Relaxed structures from a DFT study of the reaction Ga* + GeCl4(g) → [1 Ge in Ga's place, with 1 Cl adsorbed]* + GaCl3(g) at a top Ga atom (originally bonded to 3 O) on bare β-Ga2O3(010)

They can include metastable forms and reference structures, such as a clean host or a free molecule. Learned potentials proposed many of the starting structures, and made any amorphous part.

A slab (ClGa47GeO72), relaxed in r2SCAN+rVV10 with the first 40 atoms held:
121
Lattice="11.595 0 0 -2.9132 11.8541 0 0 0 27.5" pbc="T T F"
O 1.456 0.069 6.014
O 7.253 0.069 6.014
O 1.499 3.641 6.036
O 7.296 3.641 6.036
O 4.134 3.983 6
O 9.931 3.983 6
O -1.263 7.878 6
O 4.535 7.878 6
O 1.372 8.219 6.035
O 7.17 8.219 6.035
O 1.416 11.791 6.014
O 7.213 11.791 6.014
Ga 1.415 1.8 6.404
Ga 7.213 1.8 6.404
Ga -0.049 4.481 6.366
Ga 5.748 4.481 6.366
Ga 2.92 7.38 6.366
Ga 8.718 7.38 6.366
Ga 1.456 10.06 6.404
Ga 7.253 10.06 6.404
Ga 4.34 0.983 7.488
Ga 10.137 0.983 7.488
Ga 3.006 4.064 7.471
Ga 8.803 4.064 7.471
Ga -0.135 7.796 7.471
Ga 5.663 7.796 7.471
Ga -1.469 10.877 7.488
Ga 4.329 10.877 7.488
O 0.099 5.854 7.574
O 5.896 5.854 7.574
O 2.772 6.006 7.574
O 8.57 6.006 7.574
O 0.068 2.008 7.723
O 5.866 2.008 7.723
O 2.818 2.07 7.684
O 8.616 2.07 7.684
O 0.053 9.79 7.684
O 5.85 9.79 7.684
O 2.803 9.852 7.722
O 8.6 9.852 7.722
O 4.476 7.789 9.045
O 1.493 0.004 9.086
O 4.291 0.006 9.09
O 10.087 0.018 9.097
O 1.551 3.873 9.133
O 7.359 3.871 9.124
O 4.183 4.063 9.055
O 9.98 4.078 9.061
O -1.318 7.796 9.053
O 1.313 7.985 9.131
O 7.103 7.985 9.117
O 4.378 11.833 9.123
Ga 7.128 1.89 9.247
Ga 0.005 4.929 9.199
Ga 5.804 4.908 9.187
Ga 2.861 6.936 9.193
Ga 8.658 6.948 9.189
Ga 1.543 9.955 9.244
Ga 7.334 9.964 9.236
Ga 1.323 1.906 9.25
Ga 3 4.007 10.546
Ga 8.79 4.045 10.547
Ga 5.666 7.824 10.525
Ga -0.142 7.857 10.545
Ga 4.322 1 10.609
Ga 10.109 1.022 10.618
Ga -1.45 10.854 10.599
O 5.946 1.846 10.745
O 0.141 1.851 10.748
O 2.774 2.048 10.668
O 8.555 2.059 10.682
O 2.806 5.908 10.691
O 5.836 5.919 10.691
O 0.037 5.953 10.706
O 8.635 5.957 10.709
O 0.099 9.809 10.656
O 5.906 9.805 10.661
O 2.722 10.013 10.744
O 8.526 10.001 10.723
Ga 4.352 10.827 10.659
O 4.392 7.877 11.998
O 1.478 3.849 12.125
O 4.242 3.929 12.078
O 7.3 3.902 12.098
O 10.051 3.962 12.053
O -1.384 7.966 12.088
O 1.389 8.022 12.134
O 7.148 8.004 12.109
O 4.244 0.07 12.245
O 9.991 0.069 12.228
O -1.356 11.778 12.226
Ga 7.113 1.93 12.33
Ga -0.019 4.969 12.302
Ga 5.766 4.966 12.307
Ga 2.874 6.883 12.287
Ga 8.677 6.937 12.313
Ga 1.618 9.993 12.344
Ga 7.345 9.987 12.296
O 4.419 11.781 12.302
Ga 1.268 1.86 12.36
Ga 5.692 7.741 13.336
Ga 4.347 1.485 13.413
Ga 2.885 4.132 13.39
Ga 8.719 4.169 13.375
Ga -0.023 7.74 13.391
Ga -1.491 10.383 13.413
Ga 10.111 1.385 13.504
O 5.758 9.591 13.628
O 8.609 2.339 13.721
Ge 4.374 10.699 13.737
O 0.136 1.906 13.826
O 5.949 2.023 13.765
O 2.79 2.293 13.765
O 2.855 5.862 13.777
O 8.671 5.891 13.786
O -0.001 6.011 13.779
O 5.777 6.022 13.774
O 0.09 9.588 13.763
O 2.853 9.922 13.754
O 8.477 9.903 13.769
Cl 4.889 11.78 15.497

A slab (ClGa47GeO72), relaxed in r2SCAN+rVV10 with the first 40 atoms held:
121
Lattice="11.595 0 0 -2.9132 11.8541 0 0 0 27.5" pbc="T T F"
O 1.456 0.069 6.014
O 7.253 0.069 6.014
O 1.499 3.641 6.036
O 7.296 3.641 6.036
O 4.134 3.983 6
O 9.931 3.983 6
O -1.263 7.878 6
O 4.535 7.878 6
O 1.372 8.219 6.035
O 7.17 8.219 6.035
O 1.416 11.791 6.014
O 7.213 11.791 6.014
Ga 1.415 1.8 6.404
Ga 7.213 1.8 6.404
Ga -0.049 4.481 6.366
Ga 5.748 4.481 6.366
Ga 2.92 7.38 6.366
Ga 8.718 7.38 6.366
Ga 1.456 10.06 6.404
Ga 7.253 10.06 6.404
Ga 4.34 0.983 7.488
Ga 10.137 0.983 7.488
Ga 3.006 4.064 7.471
Ga 8.803 4.064 7.471
Ga -0.135 7.796 7.471
Ga 5.663 7.796 7.471
Ga -1.469 10.877 7.488
Ga 4.329 10.877 7.488
O 0.099 5.854 7.574
O 5.896 5.854 7.574
O 2.772 6.006 7.574
O 8.57 6.006 7.574
O 0.068 2.008 7.723
O 5.866 2.008 7.723
O 2.818 2.07 7.684
O 8.616 2.07 7.684
O 0.053 9.79 7.684
O 5.85 9.79 7.684
O 2.803 9.852 7.722
O 8.6 9.852 7.722
O 9.961 4.084 9.045
O -1.331 7.776 9.041
O 4.297 0.026 9.121
O 1.565 3.888 9.107
O 4.184 4.105 9.063
O 4.48 7.794 9.067
O 1.286 7.977 9.099
O 7.117 7.975 9.139
O -1.421 11.843 9.106
O 4.382 11.842 9.098
O 7.186 11.846 9.075
Ga 1.344 1.896 9.245
O 7.296 3.867 9.178
Ga 0.001 4.902 9.177
Ga 5.786 4.974 9.222
Ga 8.662 6.918 9.199
Ga 2.848 6.959 9.184
Ga 1.522 9.965 9.231
Ga 7.341 9.953 9.228
Ga 7.109 1.888 9.289
Ga 2.975 4.045 10.534
Ga 8.784 3.98 10.528
Ga -0.156 7.805 10.528
Ga 5.677 7.893 10.54
Ga 10.117 1.024 10.567
O 2.768 2.073 10.637
O 8.583 2.051 10.609
O 0.081 9.79 10.65
O 5.89 9.787 10.621
Ga 4.314 10.821 10.594
Ga 4.278 0.99 10.693
O 0.126 1.888 10.717
O -0.001 5.899 10.685
O 8.529 5.887 10.698
O 2.862 5.987 10.717
O 2.698 9.948 10.725
O 8.573 9.97 10.693
Ga -1.425 10.881 10.661
O 5.984 1.675 10.848
O 5.795 6.012 10.753
O 4.223 3.969 12.015
O -1.462 7.843 11.995
O 1.454 3.905 12.068
O 9.977 3.926 12.075
O 1.282 7.945 12.057
O 9.967 0.013 12.155
O 7.168 3.78 12.178
O 4.357 8.146 12.234
O -1.427 11.844 12.25
Ga 1.247 1.924 12.347
Ga -0.078 4.947 12.3
Ga 5.731 4.953 12.31
Ga 8.633 6.848 12.3
Ga 2.825 6.943 12.322
O 7.165 8.085 12.25
Ga 1.395 9.941 12.28
Ga 7.628 10.022 12.309
O 1.233 11.851 12.264
O 4.397 11.422 12.371
Ga 6.86 1.834 12.546
Ga 2.892 4.142 13.34
Ga -0.16 7.711 13.348
Ge 4.186 9.892 13.256
Ga 10.048 1.345 13.407
Ga 8.62 4.068 13.37
Ga 5.828 7.683 13.544
O 2.727 2.342 13.639
O -0.051 9.516 13.613
O 8.482 2.195 13.712
Ga 4.08 1.108 13.766
O 0.024 1.977 13.758
O 8.557 5.804 13.772
O 2.856 5.872 13.763
O -0.083 5.991 13.774
O 5.727 5.957 13.803
O 2.58 9.741 13.757
Ga -1.402 10.746 13.767
O 5.713 1.766 13.939
O 8.542 10.087 13.876
O 5.582 9.397 14.177
Cl -0.129 11.846 15.369

A slab (ClGa47GeO72), relaxed in r2SCAN+rVV10 with the first 40 atoms held:
121
Lattice="11.595 0 0 -2.9132 11.8541 0 0 0 27.5" pbc="T T F"
O 1.456 0.069 6.014
O 7.253 0.069 6.014
O 1.499 3.641 6.036
O 7.296 3.641 6.036
O 4.134 3.983 6
O 9.931 3.983 6
O -1.263 7.878 6
O 4.535 7.878 6
O 1.372 8.219 6.035
O 7.17 8.219 6.035
O 1.416 11.791 6.014
O 7.213 11.791 6.014
Ga 1.415 1.8 6.404
Ga 7.213 1.8 6.404
Ga -0.049 4.481 6.366
Ga 5.748 4.481 6.366
Ga 2.92 7.38 6.366
Ga 8.718 7.38 6.366
Ga 1.456 10.06 6.404
Ga 7.253 10.06 6.404
Ga 4.34 0.983 7.488
Ga 10.137 0.983 7.488
Ga 3.006 4.064 7.471
Ga 8.803 4.064 7.471
Ga -0.135 7.796 7.471
Ga 5.663 7.796 7.471
Ga -1.469 10.877 7.488
Ga 4.329 10.877 7.488
O 0.099 5.854 7.574
O 5.896 5.854 7.574
O 2.772 6.006 7.574
O 8.57 6.006 7.574
O 0.068 2.008 7.723
O 5.866 2.008 7.723
O 2.818 2.07 7.684
O 8.616 2.07 7.684
O 0.053 9.79 7.684
O 5.85 9.79 7.684
O 2.803 9.852 7.722
O 8.6 9.852 7.722
O 4.203 4.088 9.034
O 9.998 4.119 9.049
O -1.308 7.77 9.049
O 1.483 0.008 9.091
O 7.383 3.895 9.089
O 4.476 7.773 9.106
O 7.087 7.97 9.135
O 1.398 11.849 9.088
O 4.379 11.823 9.117
O 7.164 11.84 9.085
Ga 7.131 1.894 9.208
O 1.549 3.894 9.157
Ga 5.83 4.918 9.171
Ga 0.019 4.963 9.22
Ga 2.866 6.897 9.23
Ga 8.65 6.957 9.185
O 1.326 7.972 9.167
Ga 7.334 9.935 9.21
Ga 1.313 1.914 9.27
Ga 1.562 9.945 9.267
Ga 3.052 3.965 10.525
Ga 8.823 4.086 10.523
Ga -0.165 7.862 10.549
Ga 10.048 0.971 10.624
Ga 4.31 1.052 10.571
O 2.777 2.076 10.556
O 8.566 2.092 10.596
Ga 5.639 7.798 10.636
O 8.604 9.915 10.648
Ga 4.375 10.777 10.634
Ga -1.41 10.875 10.612
O 0.051 1.86 10.726
O 5.915 1.946 10.689
O 5.802 5.891 10.7
O 8.606 5.992 10.718
O 5.926 9.747 10.689
O 0.11 9.801 10.668
O 2.842 5.87 10.761
O 0.101 5.965 10.751
O 2.743 9.982 10.771
O 7.296 3.885 12.028
O 10.058 4.024 12.02
O 7.349 0.052 12.087
Ga 7.23 1.973 12.132
O 4.207 3.741 12.105
O -1.377 7.954 12.092
O 7.071 11.792 12.145
O 4.188 0.116 12.188
Ga 5.711 4.841 12.232
O 4.488 7.83 12.209
Ga 7.474 9.934 12.165
O -1.417 11.848 12.232
O 7.104 8.001 12.275
O 1.48 8.093 12.274
O 1.339 3.659 12.397
Ga -0.008 4.994 12.372
Ga 2.911 6.877 12.37
Ga 8.678 6.926 12.354
Ga 1.678 10.048 12.401
Ga 0.766 1.807 12.475
Ga 8.732 4.122 13.354
Ga -0.02 7.808 13.414
Ga 4.31 1.424 13.465
Ga 2.873 4.024 13.486
Ga -1.528 10.491 13.477
O 8.558 2.308 13.557
Ga 5.732 7.445 13.611
O 8.444 9.911 13.741
Ga 9.732 0.861 13.805
O 6.079 1.394 13.837
O 5.789 5.677 13.78
O 2.844 5.769 13.777
O 8.668 5.841 13.79
O -0.001 6.08 13.813
O 0.054 9.668 13.768
O 2.874 10.313 13.833
Ge 4.019 11.59 13.814
O -0.206 1.547 13.975
O 2.987 2.329 14.178
O 5.532 11.656 14.638
Cl 5.659 8.667 15.323

A slab (ClGa47GeO72), relaxed in r2SCAN+rVV10 with the first 40 atoms held:
121
Lattice="11.595 0 0 -2.9132 11.8541 0 0 0 27.5" pbc="T T F"
O 1.456 0.069 6.014
O 7.253 0.069 6.014
O 1.499 3.641 6.036
O 7.296 3.641 6.036
O 4.134 3.983 6
O 9.931 3.983 6
O -1.263 7.878 6
O 4.535 7.878 6
O 1.372 8.219 6.035
O 7.17 8.219 6.035
O 1.416 11.791 6.014
O 7.213 11.791 6.014
Ga 1.415 1.8 6.404
Ga 7.213 1.8 6.404
Ga -0.049 4.481 6.366
Ga 5.748 4.481 6.366
Ga 2.92 7.38 6.366
Ga 8.718 7.38 6.366
Ga 1.456 10.06 6.404
Ga 7.253 10.06 6.404
Ga 4.34 0.983 7.488
Ga 10.137 0.983 7.488
Ga 3.006 4.064 7.471
Ga 8.803 4.064 7.471
Ga -0.135 7.796 7.471
Ga 5.663 7.796 7.471
Ga -1.469 10.877 7.488
Ga 4.329 10.877 7.488
O 0.099 5.854 7.574
O 5.896 5.854 7.574
O 2.772 6.006 7.574
O 8.57 6.006 7.574
O 0.068 2.008 7.723
O 5.866 2.008 7.723
O 2.818 2.07 7.684
O 8.616 2.07 7.684
O 0.053 9.79 7.684
O 5.85 9.79 7.684
O 2.803 9.852 7.722
O 8.6 9.852 7.722
O 9.999 4.093 9.039
O -1.326 7.798 9.026
O 1.485 0.014 9.087
O 10.091 0.026 9.112
O 1.539 3.874 9.146
O 7.374 3.883 9.111
O 4.18 4.08 9.067
O 4.469 7.752 9.054
O 7.089 7.971 9.104
O 1.402 11.85 9.076
O 4.378 11.838 9.118
Ga 7.152 1.894 9.205
Ga 0.014 4.95 9.201
Ga 5.808 4.91 9.189
Ga 2.863 6.889 9.222
Ga 8.649 6.962 9.175
O 1.342 7.986 9.17
Ga 7.331 9.97 9.24
Ga 1.323 1.9 9.279
Ga 1.553 9.954 9.283
Ga 2.975 3.955 10.543
Ga 8.816 4.083 10.505
Ga 5.672 7.806 10.524
Ga -0.176 7.913 10.512
Ga 4.37 0.999 10.574
O 2.843 2.062 10.589
O 8.604 2.076 10.626
O 0.071 9.821 10.609
O 5.898 9.771 10.619
Ga -1.449 10.884 10.615
Ga 10.134 0.971 10.685
O 5.983 1.888 10.741
O 2.835 5.85 10.748
O 5.78 5.87 10.728
O 0.075 6.016 10.682
O 8.632 5.976 10.694
O 8.55 9.978 10.71
Ga 4.382 10.824 10.655
O 0.142 1.839 10.793
O 2.711 10.103 10.815
O 10.04 4.036 11.993
O 4.415 7.87 11.998
Ga 7.339 1.923 12.137
O 1.359 3.833 12.147
O 7.256 3.89 12.084
O -1.328 7.958 12.088
O 7.186 7.967 12.08
O 1.523 8.139 12.241
O -1.347 11.841 12.244
O 4.439 11.845 12.244
O 7.085 11.829 12.23
O 4.308 0.218 12.278
O 4.227 3.7 12.277
Ga 5.72 4.913 12.342
Ga -0.062 5.057 12.278
Ga 2.899 6.898 12.312
Ga 8.722 6.929 12.319
Ga 7.419 9.939 12.313
Ga 1.82 10.109 12.536
Ga 0.949 1.848 12.559
Ga 4.133 1.77 13.231
Ga 8.731 4.145 13.34
Ga 5.73 7.717 13.321
Ga 2.686 4.146 13.446
Ga 0.053 7.824 13.379
Ga -1.416 10.463 13.445
O 8.56 2.337 13.569
O 5.847 9.541 13.575
O 2.527 2.32 13.839
O 2.899 5.856 13.787
O 8.701 5.863 13.775
O 5.778 5.999 13.777
O 0.062 6.083 13.76
O 0.187 9.682 13.765
O 8.597 9.822 13.755
Ge 4.659 10.86 13.79
Ga 9.801 0.957 13.868
O 3.074 10.181 13.92
O -0.186 1.723 13.968
Cl 5.828 2.019 14.522
O 8.533 0.001 14.828
